Relaxed structures: Sb3Ta on amorphous HfO2

The learned potential PET-MAD made the oxide and the electrode by melting and quenching. DFT then relaxed the atoms toward forces of 0.1 eV/Å.

A periodic stack of oxide and electrode (Hf42O84Sb35Ta11), relaxed in r2SCAN:
172
Lattice="10.5 0 0 0 10.5 0 0 0 27.4901" pbc="T T T"
O 9.592 0.177 0.117
O 3.739 3.703 0.108
Hf 2.809 1.874 0.282
O 1.544 5.866 0.357
Hf 6.418 2.868 0.644
O 8.371 3.462 0.567
Hf 5.749 6.978 0.73
Hf 5.357 10.311 0.653
O 1.365 8.445 0.925
O 4.196 8.611 0.874
O 3.922 6.193 1.115
O 6.87 8.835 1.05
O 9.715 5.487 1.2
O 4.702 1.695 1.431
O 9.457 8.232 1.379
O 2.14 0.463 1.61
Hf 10.384 3.606 1.633
Hf 0.097 10.002 1.717
O 7.321 6.217 1.841
O 1.966 3.042 1.909
Hf 3.532 4.483 2.119
Hf 0.435 6.873 2.062
O 5.52 4.058 2.216
O 10.302 1.632 2.313
O 7.122 2.183 2.589
O 5.407 10.229 2.708
Hf 7.864 8.162 2.805
O 8.742 10.112 2.829
O 0.845 5.005 3.103
Hf 3.925 8.821 3.122
O 2.255 7.475 3.186
O 5.523 7.657 3.176
Hf 1.948 1.463 3.431
Hf 7.138 4.537 3.406
Hf 5.394 1.633 3.562
O 9.026 3.648 3.578
Hf 8.736 1.391 3.74
O 9.52 7.215 3.687
O 0.894 10.091 3.721
O 3.604 2.778 3.767
O 3.705 5.341 3.868
O 3.566 0.268 4.228
O 7.209 6.098 4.588
O 0.724 2.328 4.731
O 5.955 3.571 4.722
O 7.473 8.638 4.746
O 6.906 0.939 4.83
Hf 0.303 4.236 4.903
Hf 2.608 6.667 5.056
O 3.832 8.317 5.149
O 9.333 0.506 5.468
Hf 4.099 3.946 5.48
Hf 5.795 7.386 5.554
O 0.885 7.547 5.633
Hf 0.428 9.539 5.622
O 2.077 4.722 5.726
Hf 8.865 6.958 5.744
O 9.585 5.169 6.102
O 4.492 5.914 6.13
Hf 7.627 10.019 6.178
Hf 3.871 0.078 6.262
O 4.138 2.025 6.296
O 5.63 9.552 6.478
O 9.301 8.786 6.62
O 1.964 10.223 6.569
O 7.197 7.202 6.891
Sb 1.222 3.61 9.027
Sb 8.023 0.083 9.203
Sb 2.831 6.373 9.197
Sb 0.468 0.718 9.32
Sb 5.167 4.851 9.331
Sb 3.62 9.96 9.66
Sb 9.231 4.71 9.895
Sb 7.497 2.483 10.522
Sb 10.165 8.334 10.925
Sb 3.708 1.964 10.981
Ta 2.751 4.597 11.507
Sb 6.082 7.789 11.594
Ta 0.619 2.575 11.675
Ta 9.209 0.386 11.8
Sb 3.144 7.716 11.769
Ta 1.665 10.373 11.85
Sb 5.674 4.904 12.128
Sb 0.143 5.411 12.373
Sb 6.386 0.29 12.658
Ta 2.859 2.563 13.501
Sb 9.019 2.731 13.58
Sb 10.29 8.871 13.695
Sb 3.386 10.309 14.02
Sb 3.307 5.353 14.255
Ta 0.651 0.976 14.38
Sb 6.458 8.336 14.576
Ta 8.269 0.217 14.8
Sb 0.796 3.618 15.342
Sb 6.179 5.281 15.392
Ta 5.525 0.247 15.728
Sb 4.195 2.967 16.137
Sb 7.246 2.547 16.316
Sb 9.226 6.439 16.266
Sb 2.554 7.189 16.476
Ta 0.167 8.794 16.502
Sb 2.252 0.391 16.802
Ta 7.868 9.093 16.925
Sb 9.758 1.085 17.027
Sb 6.899 6.583 17.963
Sb 5.064 9.029 18.005
Sb 0.732 3.823 18.359
Sb 6.444 0.9 18.567
Ta 0.308 6.643 18.627
Sb 2.897 5.545 18.82
Sb 1.786 8.994 19.11
Sb 9.451 9.66 19.211
O 10.014 6.527 20.375
O 2.493 1.062 20.626
O 6.846 4.626 20.67
O 7.258 8.055 21.042
Hf 7.904 6.233 21.1
Hf 1.101 2.292 21.236
O 5.226 10.173 21.449
O 1.573 4.218 21.491
O 9.79 1.903 21.763
Hf 3.835 0.872 22.066
O 4.371 2.976 22.064
Hf 0.751 6 22.151
Hf 6.065 4.101 22.382
Hf 6.648 9.25 22.484
O 9.271 5.692 22.569
O 8.74 9.935 22.551
O 2.773 6.118 22.712
O 6.732 5.989 22.814
O 2.06 2.083 23.047
O 7.645 3.206 23.149
O 2.786 9.717 23.062
Hf 2.883 4.015 23.248
O 0.778 7.772 23.209
Hf 8.662 1.339 23.296
O 6.7 0.696 23.415
O 5.071 8.073 23.574
Hf 3.015 7.821 23.827
O 0.753 4.797 23.906
O 4.772 4.727 23.959
Hf 9.809 8.922 24.004
O 7.777 8.208 24.069
O 4.285 1.054 24.162
Hf 8.982 4.522 24.176
O 0.29 0.188 24.433
O 9.6 2.681 24.682
Hf 6.413 6.949 24.724
Hf 2.584 0.25 24.852
O 7.361 5.145 25.211
O 8.346 0.454 25.337
Hf 5.996 0.879 25.331
O 2.798 3.758 25.279
O 2.303 6.517 25.462
O 2.8 8.918 25.605
O 9.745 5.308 25.931
O 9.674 8.493 25.888
O 5.881 2.815 26.023
Hf 4.734 4.486 25.977
Hf 1.217 4.896 26.024
Hf 10.151 1.375 26.096
O 6.136 9.505 26.092
O 4.862 6.644 26.184
O 1.594 1.04 26.406
O 4.099 0.672 26.649
O 7.38 7.235 26.714
Hf 8.135 9.3 26.832
O 0.524 3.151 27.193
Hf 8.229 5.442 27.299
Hf 2.731 7.487 27.271
O 6.871 0.956 27.474
O 6.2 4.909 27.469

A periodic stack of oxide and electrode (Hf42O84Sb35Ta11), relaxed in r2SCAN:
172
Lattice="10.5 0 0 0 10.5 0 0 0 27.4159" pbc="T T T"
O 5.255 3.81 0.042
Hf 1.053 0.651 0.293
O 0.475 9.236 0.303
O 9.238 0.747 0.605
Hf 4.6 5.788 0.562
O 2.863 7.596 0.636
O 6.823 5.642 0.696
O 9.127 7.522 0.722
O 7.216 9.337 0.674
Hf 7.757 3.91 0.789
O 5.422 1.399 1.234
Hf 3.732 2.906 1.166
Hf 0.823 7.464 1.204
Hf 7.274 7.478 1.615
O 1.812 3.582 1.7
O 9.699 3.609 1.712
O 5.227 7.401 1.685
O 2.459 10.224 1.698
Hf 4.073 9.076 1.948
O 4.177 4.742 2.203
O 0.687 1.174 2.261
Hf 9.22 1.537 2.543
O 7.455 2.863 2.526
O 0.394 6.031 2.551
O 0.235 8.555 2.971
O 4.027 2.38 3.112
O 7.702 0.428 3.218
Hf 5.924 1.545 3.222
O 7.527 5.799 3.275
O 7.235 8.333 3.347
Hf 0.68 4.133 3.374
O 4.905 10.175 3.416
Hf 1.35 10.155 3.479
O 2.9 8.432 3.563
O 9.669 2.762 4.181
Hf 3.878 4.212 4.179
O 2.241 5.399 4.229
Hf 10.149 7.08 4.34
O 10.027 0.261 4.373
O 5.952 3.33 4.504
Hf 8.022 4.183 4.502
O 1.97 3.007 4.559
O 9.853 5.126 4.72
O 4.718 6.122 4.726
Hf 6.622 6.896 4.82
Hf 7.813 9.722 4.917
O 2.551 0.299 5.019
Hf 2.909 7.172 5.088
O 6.206 0.827 5.24
O 8.63 7.864 5.316
Hf 4.504 9.993 5.509
O 1.022 7.51 5.587
O 6.162 8.747 5.665
O 7.261 5.393 5.89
Hf 9.61 1.575 5.962
Hf 2.519 1.983 6.145
O 7.95 2.771 6.125
O 4.024 3.466 6.161
Hf 5.833 2.486 6.362
O 3.657 8.462 6.372
O 8.551 0.08 6.558
O 4.314 1.053 6.852
O 0.764 1.875 6.995
Sb 9.896 5.637 8.111
Sb 3.639 6.011 8.315
Sb 6.775 4.277 8.616
Sb 7.981 7.612 8.973
Sb 1.372 7.764 9.028
Sb 2.099 3.991 9.665
Sb 4.688 8.936 9.892
Ta 5.839 6.375 10.283
Sb 9.528 9.497 10.434
Sb 7.919 2.987 10.928
Sb 9.635 5.329 10.915
Ta 3.192 6.624 11.107
Sb 4.587 3.855 11.187
Sb 6.881 10.237 11.596
Sb 0.379 2.035 11.686
Ta 0.718 7.425 11.896
Ta 8.382 7.57 12.294
Sb 2.911 9.355 12.255
Ta 1.619 4.732 12.428
Ta 5.601 7.9 12.517
Sb 6.79 5.256 12.922
Sb 8.606 1.248 13.521
Sb 2.825 2.538 13.914
Ta 4.058 5.108 13.884
Sb 10.109 5.776 14.221
Sb 10.446 9.037 14.164
Ta 2.286 7.27 14.255
Ta 0.113 2.961 14.445
Sb 7.627 8.558 14.93
Sb 4.957 7.318 15.239
Ta 1.9 4.716 15.646
Sb 3.454 9.737 15.723
Sb 6.336 1.568 15.762
Ta 9.089 0.364 16.124
Sb 8.542 3.236 16.334
Sb 1.238 1.262 16.469
Sb 4.729 4.404 16.591
Sb 1.657 7.347 17.106
Sb 8.174 6.76 17.153
Sb 9.843 8.922 18.068
Sb 6.864 0.349 18.233
Sb 2.702 3.093 18.192
Sb 0.455 4.868 18.203
Sb 5.565 6.57 18.509
Sb 3.724 8.779 18.567
Sb 9.19 1.86 18.754
O 1.288 0.204 20.604
O 3.502 5.185 20.613
O 1.099 7.156 20.672
O 4.06 1.735 20.91
Hf 1.657 5.284 21.055
O 8.972 8.596 21.199
Hf 0.6 8.974 21.364
O 1.317 3.202 21.507
O 7.681 1.272 21.616
O 4.705 7.699 21.645
Hf 5.071 5.709 21.726
Hf 2.319 1.412 21.778
O 6.115 3.809 21.794
Hf 5.746 1.717 22.082
O 9.527 4.816 22.158
O 5.968 10.137 22.293
Hf 8.107 9.956 22.409
O 7 6.056 22.512
Hf 8.99 6.875 22.545
O 2.191 9.447 22.717
Hf 4.283 9.214 22.786
O 1.835 5.25 23.046
O 10.035 10.171 23.04
O 0.19 7.717 23.07
Hf 7.677 4.121 23.175
O 3.928 0.898 23.27
Hf 0.489 3.674 23.426
O 7.657 8.258 23.506
O 4.47 5.834 23.584
O 1.548 1.933 23.747
O 6.583 2.416 23.865
O 9.206 2.91 24.15
O 8.838 5.861 24.303
Hf 6.314 6.937 24.513
O 4.898 8.566 24.544
Hf 0.729 9.161 24.458
O 6.631 4.829 24.842
O 3.806 3.451 24.88
Hf 2.864 5.444 24.918
Hf 3.078 1.493 25.062
O 2.152 7.4 25.066
O 1.111 4.343 25.243
Hf 5.682 3.191 25.518
O 2.424 10.04 25.543
O 9.873 8.142 25.553
O 10.364 0.161 25.738
O 5.017 1.232 25.74
O 7.794 0.111 25.782
Hf 9.085 1.788 25.841
O 4.59 6.548 26.048
O 7.345 7.382 26.144
Hf 3.533 8.374 26.148
Hf 9.101 6.355 26.193
O 0.272 2.356 26.788
O 7.322 2.415 26.82
O 9.098 4.39 26.774
Hf 8.998 9.367 26.962
Hf 6.188 0.344 27.12
O 2.87 4.828 27.102
O 0.477 6.164 27.143
O 2.743 1.779 27.159
Hf 0.831 4.19 27.385
O 4.64 9.551 27.407

A periodic stack of oxide and electrode (Hf42O84Sb35Ta11), relaxed in r2SCAN:
172
Lattice="10.5 0 0 0 10.5 0 0 0 27.5371" pbc="T T T"
Hf 3.5 8.953 0.039
Hf 5.928 1.575 0.117
Hf 8.542 9.415 0.279
O 2.23 0.139 0.448
Hf 5.87 6.571 0.532
O 10.073 8.059 0.567
O 2.029 5.318 0.931
O 4.764 10.403 0.875
O 2.313 2.713 0.952
O 7.365 0.562 1.228
O 2.019 7.868 1.217
O 7.029 8.313 1.16
O 9.982 4.918 1.448
O 7.416 5.473 1.357
O 10.425 2.065 1.472
O 4.488 7.836 1.552
O 4.898 2.367 1.721
O 4.755 5.312 1.865
O 9.509 10.009 2.078
Hf 3.215 0.942 2.158
Hf 1.048 3.756 2.243
Hf 3.128 6.49 2.442
Hf 6.061 9.555 2.525
Hf 8.823 1.402 2.609
Hf 0.345 8.526 2.558
O 7.618 3.135 2.703
Hf 5.745 3.825 2.916
O 1.742 10.067 2.908
Hf 8.6 5.282 3.269
O 9.17 7.236 3.357
O 4.447 10.459 3.448
O 2.522 4.588 3.465
O 1.278 6.846 3.471
O 10.037 3.615 3.63
O 7.332 0.263 3.673
O 2.26 1.981 3.651
O 6.607 5.42 3.951
O 5.941 8.412 4.115
O 3.729 6.982 4.278
O 9.636 1.171 4.531
O 4.976 3.056 4.582
O 0.123 9.048 4.619
Hf 1.27 0.225 4.781
O 9.117 5.399 5.214
Hf 2.824 3.205 5.289
Hf 2.004 6.149 5.25
Hf 9.478 7.513 5.413
Hf 4.734 9.468 5.414
Hf 7.902 0.301 5.537
Hf 5.337 6.23 5.487
Hf 9.962 3.155 5.6
O 1.163 4.389 5.669
O 2.811 9.952 5.662
O 1.131 1.974 5.945
O 3.625 5.115 5.907
O 8.242 8.938 5.962
O 5.957 0.461 6.091
O 7.968 2.36 6.131
Hf 5.924 2.783 6.464
O 0.7 7.044 6.492
O 5.004 7.847 6.548
O 6.116 4.682 6.565
O 3.878 2.448 6.87
Sb 8.123 6.673 8.137
Sb 10.154 4.045 8.503
Ta 0.45 6.725 8.596
Sb 10.168 9.63 8.627
Sb 3.042 1.958 8.837
Sb 2.479 8.724 8.931
Sb 2.697 4.984 9.016
Sb 5.994 4.915 9.566
Sb 5.916 2.01 9.657
Sb 7.571 8.335 10.396
Ta 8.871 5.442 10.615
Ta 0.073 8.258 10.989
Sb 8.96 2.58 11.134
Sb 1.099 0.672 11.308
Sb 1.1 5.626 11.402
Sb 2.792 9.025 11.759
Ta 6.753 3.976 12.186
Sb 5.501 6.623 12.174
Sb 3.92 3.305 12.461
Ta 8.222 6.735 12.819
Sb 8.796 9.927 12.982
Sb 5.682 1.205 13.205
Ta 9.827 4.29 13.247
Sb 0.237 7.855 13.739
Sb 0.625 1.731 13.995
Ta 8.273 2.072 13.963
Sb 3.99 5.284 14.497
Sb 7.502 4.693 14.825
Sb 7.342 8.427 15.069
Sb 1.16 5.004 15.435
Sb 2.379 10.371 15.445
Ta 9.351 6.567 15.834
Ta 9.755 9.921 15.783
Sb 5.644 1.592 16.147
Ta 1.26 7.938 16.251
Sb 4.248 7.662 16.727
Sb 8.47 2.003 16.852
Sb 4.868 4.311 17.091
Sb 2.127 3.686 17.797
Sb 1.054 10.486 18.029
Sb 5.156 10.022 18.089
Sb 7.543 6.875 18.211
Sb 9.699 5.074 18.264
Sb 8.227 9.951 18.294
Ta 10.208 7.902 18.522
Sb 2.309 6.511 18.668
O 0.14 7.835 20.531
O 3.14 9.215 20.927
Hf 1.206 9.558 21.017
O 1.317 1.107 21.219
O 9.694 3.25 21.341
O 3.364 3.798 21.277
O 4.734 1.075 21.402
O 6.619 8.841 21.524
O 8.565 6.099 21.593
O 4.918 6.616 21.572
O 9.819 10.16 21.756
O 6.633 3.765 21.856
Hf 2.957 2.027 21.968
O 7.909 1.261 22.064
Hf 6.725 6.915 22.134
Hf 4.672 9.58 22.083
Hf 3.519 5.428 22.305
Hf 10.085 1.648 22.355
Hf 10.484 6.9 22.352
Hf 8.435 4.262 22.466
Hf 6.123 2.013 22.617
O 1.63 5.805 22.704
Hf 8.117 9.803 22.795
O 1.243 8.529 22.878
O 3.043 0.238 23.271
O 1.402 2.665 23.359
O 6.092 0.012 23.53
O 9.207 8.012 23.461
O 4.245 2.445 23.597
O 7.125 5.524 23.808
O 9.815 5.458 23.845
O 4.186 8.513 23.774
O 9.346 2.926 23.909
O 6.795 7.978 23.907
O 4.351 5.072 24.041
O 8.994 0.384 24.222
Hf 2.351 9.144 24.428
O 6.805 2.781 24.492
Hf 0.548 3.975 24.69
Hf 3.281 1.438 25.038
Hf 8.344 6.84 24.959
Hf 5.804 4.455 25.171
Hf 5.899 9.227 25.246
O 1.508 0.303 25.386
Hf 8.407 1.778 25.505
O 4.012 10.163 25.79
O 1.948 2.727 25.945
O 1.69 5.205 25.946
O 7.883 8.477 26.089
O 6.76 0.427 26.152
O 2.075 8.033 26.163
O 9.915 3.181 26.319
O 7.134 5.671 26.327
O 4.522 2.581 26.365
O 9.67 6.061 26.415
O 5.088 7.961 26.625
O 4.709 5.178 26.821
O 9.512 0.542 26.88
O 7.37 2.969 27.14
Hf 3.039 4.097 27.093
Hf 0.832 1.372 27.198
Hf 0.952 6.734 27.266
Hf 8.618 4.624 27.494
